Relaxed crystal structures

Ba3Pd2As3 (Cmcm), relaxed in r2SCAN+rVV10:
{"group": "Cmcm", "cell": {"a": 4.419, "b": 11.797, "c": 16.606}, "sites": [["Ba", "4c", 0, 0.0537, 0.25], ["Ba", "8f", 0, 0.3504, 0.0932], ["Pd", "8f", 0, 0.3618, 0.6215], ["As", "4c", 0, 0.7622, 0.25], ["As", "8f", 0, 0.076, 0.0529]]}

BaAl2Ge2 (Pnma), relaxed in r2SCAN+rVV10:
{"group": "Pnma", "cell": {"a": 10.213, "b": 4.26, "c": 10.961}, "sites": [["Ba", "4c", 0.248, 0.25, 0.3246], ["Al", "4c", 0.0415, 0.25, 0.6168], ["Al", "4c", 0.0999, 0.25, 0.047], ["Ge", "4c", 0.3524, 0.25, 0.0403], ["Ge", "4c", 0.4767, 0.25, 0.6575]]}

Ba3GaAs3 (Cmce), relaxed in r2SCAN+rVV10:
{"group": "Cmce", "cell": {"a": 19.938, "b": 6.829, "c": 13.324}, "sites": [["Ba", "8f", 0, 0.1783, 0.1494], ["Ba", "16g", 0.1748, 0.1925, 0.8708], ["Ga", "8d", 0.4153, 0, 0], ["As", "8f", 0, 0.2003, 0.4022], ["As", "16g", 0.1577, 0.1952, 0.6185]]}

Ba3InAs3 (Cmce), relaxed in r2SCAN+rVV10:
{"group": "Cmce", "cell": {"a": 20.324, "b": 6.994, "c": 13.48}, "sites": [["Ba", "8f", 0, 0.1748, 0.15], ["Ba", "16g", 0.1767, 0.1857, 0.8691], ["In", "8d", 0.4134, 0, 0], ["As", "8f", 0, 0.2141, 0.3968], ["As", "16g", 0.1602, 0.2085, 0.6225]]}
